Relaxed structures: FrNa2Bi

Films of FrNa2Bi were cut with (010) or (100) faces. Each has the bulk's composition, and bare surfaces. Indices refer to the conventional cell of the ordered crystal (Pmmn). The in-plane lattice was held at the bulk's, and all atoms relaxed.

FrNa2Bi (Pmmn), relaxed in PBEsol:
{"group": "Pmmn", "origin": 2, "cell": {"a": 5.478, "b": 7.574, "c": 7.856}, "sites": [["Bi", "2b", 0.25, 0.75, 0.7], ["Fr", "2a", 0.25, 0.25, 0.9159], ["Na", "4e", 0.25, 0.0348, 0.395]]}

FrNa2Bi (Pmmn), relaxed in r2SCAN+D3(BJ)-ATM+SOC:
{"group": "Pmmn", "origin": 2, "cell": {"a": 5.461, "b": 7.611, "c": 7.885}, "sites": [["Bi", "2b", 0.25, 0.75, 0.6938], ["Fr", "2a", 0.25, 0.25, 0.9154], ["Na", "4e", 0.25, 0.0361, 0.3951]]}

The (010) surface of FrNa2Bi (Pmmn), 7.6 Å film, relaxed in r2SCAN (doubtful):
8
Lattice="7.9177 0 0 0 5.5061 0 0 0 20.0382" pbc="T T F"
Na 5.041 2.753 6.631
Fr 0.792 2.753 8.028
Bi 5.534 0 8.128
Na 4.821 2.753 9.833
Na 3.097 0 10.206
Bi 2.384 2.753 11.91
Fr 7.125 0 12.01
Na 2.877 0 13.407

The (010) surface of FrNa2Bi (Pmmn), 7.6 Å film, relaxed in PBEsol:
8
Lattice="7.8563 0 0 0 5.4783 0 0 0 20.0382" pbc="T T F"
Na 4.964 2.739 6.721
Fr 0.738 2.739 8.07
Bi 5.584 0 8.197
Na 4.819 2.739 9.929
Na 3.037 0 10.109
Bi 2.272 2.739 11.841
Fr 7.119 0 11.968
Na 2.893 0 13.318

The (010) surface of FrNa2Bi (Pmmn), 7.6 Å film, relaxed in r2SCAN+D3(BJ)-ATM+SOC:
8
Lattice="7.8677 0 0 0 5.4613 0 0 0 20.0382" pbc="T T F"
Na 4.974 2.731 6.654
Fr 0.787 2.731 8.008
Bi 5.519 0 8.16
Na 4.826 2.731 9.873
Na 3.041 0 10.165
Bi 2.348 2.731 11.878
Fr 7.081 0 12.03
Na 2.894 0 13.384

The (100) surface of FrNa2Bi (Pmmn), 8.2 Å film, relaxed in r2SCAN:
12
Lattice="7.7625 0 0 0 7.9177 0 0 0 18.4744" pbc="T T F"
Fr 3.881 0.899 6.058
Bi 0 2.38 6.499
Na 1.932 4.765 6.704
Na 5.831 4.765 6.704
Na 1.641 2.941 9.237
Na 6.122 2.941 9.237
Bi 3.881 5.484 9.237
Fr 0 7.307 9.237
Na 1.932 4.765 11.77
Na 5.831 4.765 11.77
Bi 0 2.38 11.976
Fr 3.881 0.899 12.417

The (100) surface of FrNa2Bi (Pmmn), 8.2 Å film, relaxed in PBEsol:
12
Lattice="7.5724 0 0 0 7.8563 0 0 0 18.4744" pbc="T T F"
Fr 3.786 0.869 6.157
Bi 0 2.307 6.513
Na 1.881 4.737 6.676
Na 5.691 4.737 6.676
Na 1.632 2.932 9.237
Na 5.94 2.932 9.237
Bi 3.786 5.518 9.237
Fr 0 7.264 9.237
Na 1.881 4.737 11.798
Na 5.691 4.737 11.798
Bi 0 2.307 11.961
Fr 3.786 0.869 12.317

The (100) surface of FrNa2Bi (Pmmn), 8.2 Å film, relaxed in r2SCAN+D3(BJ)-ATM+SOC:
12
Lattice="7.628 0 0 0 7.8677 0 0 0 18.4744" pbc="T T F"
Fr 3.814 0.864 6.022
Bi 0 2.344 6.524
Na 1.91 4.754 6.67
Na 5.718 4.754 6.67
Na 1.664 2.922 9.237
Na 5.964 2.922 9.237
Bi 3.814 5.496 9.237
Fr 0 7.24 9.237
Na 1.91 4.754 11.805
Na 5.718 4.754 11.805
Bi 0 2.344 11.95
Fr 3.814 0.864 12.453
